Relaxed point defects in AgInTeSe (I212121)

Each is one defect in a periodic cell, named by the atoms that it adds and removes. Nearby atoms may have rearranged, and its site needn't be the most stable one. Unless it was free, the lattice is the bulk crystal's, which may come from another functional.

One Ag vacancy (Ag15In16Se16Te16), relaxed in r2SCAN:
63
Lattice="0 12.8031 0 0 -6.4015 12.3165 12.5774 19.2046 0" pbc="T T T"
Se 1.562 6.32 0.003
Se 4.74 9.657 0.009
Se 7.838 12.748 0.009
Se 11.015 28.888 0.003
Se 1.508 12.738 0.135
Se 11.069 22.47 0.135
Ag 0 8.002 1.405
In 3.153 11.205 1.443
Ag 6.25 14.436 1.397
Ag 6.328 20.772 1.397
In 9.424 24.003 1.443
In 3.065 4.744 1.506
In 9.512 17.662 1.506
Te 1.404 2.998 2.903
Te 11.173 19.407 2.903
Te 4.74 6.378 3.062
Te 1.514 9.625 3.095
Te 4.777 12.798 3.101
Te 7.838 16.027 3.062
Te 7.8 22.41 3.101
Te 11.063 25.583 3.095
In 3.095 14.443 4.648
In 9.483 20.765 4.648
Ag 0.106 4.689 4.659
In 3.13 7.994 4.688
In 9.447 14.411 4.688
Ag 12.471 17.717 4.659
Ag 6.289 11.203 4.805
Ag 6.289 17.604 4.758
Se 1.561 0.074 6.142
Se 1.546 6.453 6.129
Se 4.701 15.933 6.141
Se 11.031 15.952 6.129
Se 7.876 19.275 6.141
Se 11.016 22.332 6.142
Se 4.704 9.514 6.171
Se 7.873 12.892 6.171
Ag 3.137 4.815 7.536
Ag 3.112 11.202 7.546
Ag 9.465 11.204 7.546
Ag 9.44 17.59 7.536
In 0 1.6 7.62
In 0 8.002 7.621
In 6.301 7.992 7.621
In 6.277 14.414 7.621
Te 1.634 3.202 9.242
Te 7.919 9.61 9.236
Te 4.658 12.795 9.236
Te 10.944 19.204 9.242
Te 4.649 6.413 9.25
Te 1.616 9.596 9.264
Te 10.961 12.809 9.264
Te 7.928 15.992 9.25
Ag 3.142 1.592 10.946
In 0.054 4.827 10.899
In 6.289 4.801 10.852
In 6.289 11.203 10.878
In 12.523 17.578 10.899
Ag 9.435 20.814 10.946
Ag 3.051 7.921 11
Ag 9.526 14.484 11
Se 4.681 9.678 12.305
Se 7.897 12.728 12.305
